Relaxed surfaces of ZnSc6Mg2 (I4/mmm)

Miller indices refer to the conventional cell with roughly a = 3.2 Å, c = 36.6 Å. A slab's termination, or an adsorbate's site, needn't be the most stable one. Unless it was free, the lattice is the bulk crystal's, which may come from another functional.

A (001) slab (2 Mg, 6 Sc and 1 Zn atoms), relaxed in LDA with the first 5 atoms held:
9
Lattice="3.1915 0 0 0 3.1915 0 0 0 31.4394" pbc="T T F"
Mg 0 0 11.812
Sc 1.596 1.596 14.003
Sc 0 0 16.227
Zn 1.596 1.596 17.9
Sc 0 0 19.574
Sc 0 0 7.557
Sc 1.596 1.596 9.614
Sc 1.596 1.596 21.807
Mg 0 0 23.925

A (001) slab (2 Mg, 6 Sc and 1 Zn atoms), relaxed in LDA with the first 4 atoms held:
9
Lattice="3.1915 0 0 0 3.1915 0 0 0 31.451" pbc="T T F"
Sc 0 0 11.812
Mg 1.596 1.596 14.015
Sc 0 0 16.206
Sc 1.596 1.596 18.43
Mg 0 0 7.525
Sc 1.596 1.596 9.657
Zn 0 0 20.144
Sc 1.596 1.596 21.836
Sc 0 0 23.935

A (110) slab (10 Mg, 30 Sc and 5 Zn atoms), relaxed in LDA:
45
Lattice="4.5135 0 0 -2.2567 18.7426 0 0 0 23.927" pbc="T T F"
Mg 2.257 6.097 7.497
Mg 0 12.646 7.497
Zn 0 0 7.554
Sc 2.257 1.636 7.569
Sc 0 3.907 7.581
Sc 0 8.272 7.603
Sc 2.257 10.47 7.603
Sc 2.257 14.835 7.581
Sc 0 17.106 7.569
Sc 0 1.739 9.702
Sc 2.257 3.865 9.656
Mg 0 6.086 9.736
Sc 2.257 8.311 9.691
Sc 0 10.432 9.691
Mg 2.257 12.657 9.736
Sc 0 14.878 9.656
Sc 2.257 17.004 9.702
Zn 2.257 0 9.77
Zn 0 0 11.963
Sc 2.257 1.728 11.963
Sc 0 3.918 11.963
Mg 2.257 6.087 11.963
Sc 0 8.301 11.963
Sc 2.257 10.441 11.963
Mg 0 12.656 11.963
Sc 2.257 14.824 11.963
Sc 0 17.014 11.963
Zn 2.257 0 14.157
Sc 0 1.739 14.225
Mg 0 6.086 14.191
Sc 2.257 8.311 14.236
Sc 0 10.432 14.236
Mg 2.257 12.657 14.191
Sc 2.257 17.004 14.225
Sc 2.257 3.865 14.271
Sc 0 14.878 14.271
Sc 0 3.907 16.346
Sc 0 8.272 16.324
Sc 2.257 10.47 16.324
Sc 2.257 14.835 16.346
Zn 0 0 16.373
Sc 2.257 1.636 16.358
Mg 2.257 6.097 16.43
Mg 0 12.646 16.43
Sc 0 17.106 16.358

A (107) slab (16 Mg, 48 Sc and 8 Zn atoms), relaxed in LDA with the first 30 atoms held:
72
Lattice="3.1915 0 0 0 43.6376 0 0 0 25.8662" pbc="T T F"
Sc 1.596 15.203 10.938
Sc 0 37.022 10.938
Mg 0 12.504 11.187
Mg 1.596 34.322 11.187
Sc 1.596 9.794 11.429
Sc 0 31.613 11.429
Sc 0 7.123 11.695
Sc 1.596 28.942 11.695
Mg 1.596 4.413 11.938
Mg 0 26.232 11.938
Sc 0 1.714 12.187
Sc 1.596 23.533 12.187
Sc 0 20.806 12.419
Sc 1.596 42.624 12.419
Zn 1.596 18.551 12.933
Zn 0 40.37 12.933
Sc 0 16.296 13.447
Sc 1.596 38.115 13.447
Sc 1.596 13.569 13.679
Sc 0 35.388 13.679
Mg 0 10.87 13.928
Mg 1.596 32.688 13.928
Sc 1.596 8.16 14.171
Sc 0 29.979 14.171
Sc 0 5.489 14.437
Sc 1.596 27.308 14.437
Mg 1.596 2.78 14.68
Mg 0 24.598 14.68
Sc 0 0.08 14.928
Sc 1.596 21.899 14.928
Zn 0 0.626 7.717
Sc 0 19.605 8.108
Sc 1.596 41.633 8.071
Sc 1.596 16.946 8.242
Sc 0 38.887 8.237
Mg 1.596 36.086 8.437
Mg 0 14.169 8.461
Sc 1.596 11.441 8.759
Sc 0 33.33 8.77
Sc 1.596 30.662 9.048
Sc 0 8.785 9.071
Mg 1.596 5.965 9.229
Mg 0 27.875 9.218
Sc 0 3.193 9.395
Sc 1.596 25.154 9.494
Sc 1.596 0.568 9.832
Sc 0 22.414 9.775
Zn 1.596 20.152 10.211
Zn 0 41.87 10.263
Sc 0 17.878 10.676
Sc 1.596 39.671 10.688
Sc 0 19.25 15.178
Sc 1.596 41.043 15.19
Zn 1.596 17.051 15.603
Zn 0 38.769 15.655
Sc 0 14.715 16.035
Sc 1.596 36.507 16.091
Sc 0 33.766 16.372
Sc 1.596 12.09 16.471
Mg 0 9.318 16.638
Mg 1.596 31.045 16.648
Sc 1.596 6.498 16.796
Sc 0 28.258 16.818
Sc 0 3.842 17.107
Sc 1.596 25.59 17.096
Mg 1.596 1.114 17.405
Mg 0 22.835 17.429
Sc 1.596 20.034 17.629
Sc 0 41.974 17.624
Sc 0 17.287 17.795
Sc 1.596 39.316 17.758
Zn 1.596 14.657 18.149

A (109) slab (10 Mg, 30 Sc and 5 Zn atoms), relaxed in LDA:
45
Lattice="3.1915 0 0 -1.5958 23.6124 0 0 0 25.5306" pbc="T T F"
Sc 0 16.252 7.542
Mg 0 21.646 7.585
Sc 0 0.795 7.742
Sc 1.596 3.45 7.75
Mg 0 6.181 7.679
Sc 1.596 18.942 7.662
Sc 1.596 8.956 7.903
Zn 1.596 14.014 7.907
Sc 0 11.689 8.127
Sc 1.596 16.939 10.05
Sc 0 14.251 10.112
Sc 1.596 1.461 10.208
Sc 1.596 6.875 10.249
Mg 0 19.678 10.184
Sc 1.596 22.382 10.153
Mg 0 4.177 10.256
Sc 0 9.599 10.425
Zn 1.596 11.914 10.37
Sc 0 12.365 12.647
Sc 1.596 15.082 12.709
Mg 0 17.778 12.695
Mg 0 2.27 12.835
Sc 1.596 4.966 12.822
Zn 1.596 10.024 12.765
Sc 1.596 20.502 12.78
Sc 0 23.159 12.751
Sc 0 7.683 12.884
Sc 0 10.449 15.106
Zn 1.596 8.134 15.161
Mg 0 0.371 15.346
Sc 1.596 13.173 15.282
Mg 0 15.872 15.275
Sc 1.596 18.587 15.323
Sc 0 5.797 15.418
Sc 0 21.278 15.377
Sc 1.596 3.109 15.481
Sc 0 8.36 17.403
Zn 1.596 6.034 17.624
Sc 1.596 11.092 17.628
Sc 1.596 16.598 17.781
Sc 0 19.253 17.789
Sc 1.596 1.106 17.868
Mg 0 13.867 17.852
Mg 1.596 22.015 17.946
Sc 0 3.796 17.989
